Relaxed structures: Mo0.25W0.75S2 on PtSeTe

In the stack, the two sheets are strained by up to about 3% to share a cell.

The stack (Mo7Pt19S56Se19Te19W21), relaxed in r2SCAN+rVV10:
141
Lattice="16.7516 0 0 8.3758 14.5073 0 0 0 23.4715" pbc="T T F"
Se 14.547 0.253 7.005
Se 7.934 1.019 7.005
Se 1.322 1.782 7.005
Se 11.462 2.545 7.004
Se 4.849 3.308 7.005
Se 14.988 4.072 7.005
Se 8.376 4.836 7.004
Se 18.515 5.6 7.004
Se 11.903 6.362 7.005
Se 5.291 7.126 7.004
Se 15.429 7.89 7.005
Se 8.816 8.654 7.005
Se 18.956 9.418 7.005
Se 12.343 10.18 7.004
Se 22.482 10.944 7.005
Se 15.869 11.707 7.005
Se 9.258 12.472 7.005
Se 19.396 13.235 7.004
Se 12.785 13.998 7.005
Pt 0 -0.001 8.311
Pt 10.139 0.764 8.308
Pt 3.527 1.527 8.312
Pt 13.665 2.291 8.31
Pt 7.053 3.053 8.312
Pt 17.193 3.819 8.311
Pt 10.58 4.581 8.311
Pt 3.968 5.345 8.308
Pt 14.107 6.109 8.312
Pt 7.493 6.872 8.311
Pt 17.634 7.635 8.31
Pt 11.021 8.399 8.309
Pt 21.159 9.162 8.311
Pt 14.546 9.926 8.31
Pt 7.935 10.69 8.311
Pt 18.074 11.453 8.311
Pt 11.462 12.216 8.309
Pt 21.6 12.98 8.311
Pt 14.988 13.744 8.312
Te 12.342 0.51 9.725
Te 5.731 1.272 9.726
Te 15.87 2.041 9.717
Te 9.256 2.796 9.722
Te 2.648 3.564 9.723
Te 12.785 4.325 9.724
Te 6.166 5.093 9.72
Te 16.311 5.856 9.725
Te 9.702 6.616 9.716
Te 19.837 7.378 9.725
Te 13.223 8.145 9.725
Te 6.614 8.912 9.723
Te 16.748 9.67 9.716
Te 10.141 10.436 9.725
Te 20.281 11.195 9.723
Te 13.664 11.964 9.723
Te 23.8 12.725 9.722
Te 17.197 13.494 9.721
Te 10.582 14.247 9.72
S 10.477 0.514 13.34
S 7.491 1.55 13.343
S 4.497 2.586 13.34
S 12.877 2.587 13.341
S 9.885 3.631 13.348
S 18.253 3.625 13.349
S 15.264 4.655 13.342
S 3.9 5.697 13.34
S 12.275 5.7 13.345
S 17.664 6.735 13.342
S 6.291 7.765 13.349
S 14.67 7.77 13.342
S 11.678 8.805 13.341
S 20.054 8.806 13.343
S 8.682 9.842 13.342
S 14.072 10.872 13.346
S 22.448 10.879 13.339
S 11.08 11.916 13.343
S 19.449 11.918 13.347
S 8.092 12.95 13.347
S 16.461 12.948 13.349
S 13.47 13.989 13.34
S 21.85 13.983 13.346
S 2.105 0.522 13.351
S 15.865 1.548 13.355
S 6.897 4.657 13.35
S 9.279 6.731 13.356
S 17.065 9.843 13.359
Mo 0.311 0.169 14.916
W 8.69 0.165 14.909
W 5.689 1.205 14.908
W 14.072 1.211 14.911
W 2.707 2.24 14.911
Mo 11.079 2.243 14.909
W 8.092 3.283 14.911
W 16.455 3.277 14.912
Mo 5.096 4.314 14.909
W 13.475 4.31 14.909
W 10.476 5.352 14.913
W 18.859 5.357 14.909
W 7.492 6.382 14.915
Mo 15.865 6.387 14.909
W 4.491 7.422 14.909
W 12.876 7.43 14.909
Mo 9.882 8.461 14.911
W 18.264 8.455 14.912
W 6.892 9.502 14.909
W 15.261 9.494 14.912
W 12.279 10.527 14.908
Mo 20.651 10.534 14.909
W 9.279 11.567 14.909
W 17.661 11.575 14.915
Mo 14.667 12.604 14.911
W 23.05 12.6 14.91
W 11.679 13.648 14.91
W 20.046 13.641 14.909
S 2.107 0.517 16.477
S 10.479 0.515 16.474
S 7.49 1.55 16.472
S 15.864 1.553 16.478
S 4.498 2.586 16.474
S 12.876 2.588 16.474
S 9.881 3.627 16.476
S 18.257 3.626 16.473
S 6.893 4.659 16.476
S 15.265 4.657 16.474
S 3.899 5.698 16.474
S 12.277 5.697 16.472
S 9.284 6.732 16.478
S 17.662 6.733 16.475
S 6.291 7.77 16.473
S 14.666 7.771 16.475
S 11.68 8.806 16.474
S 20.054 8.803 16.474
S 8.684 9.843 16.474
S 17.062 9.841 16.475
S 14.069 10.877 16.475
S 22.447 10.88 16.474
S 11.079 11.913 16.471
S 19.454 11.916 16.475
S 8.087 12.948 16.476
S 16.464 12.951 16.476
S 13.471 13.989 16.475
S 21.848 13.986 16.473
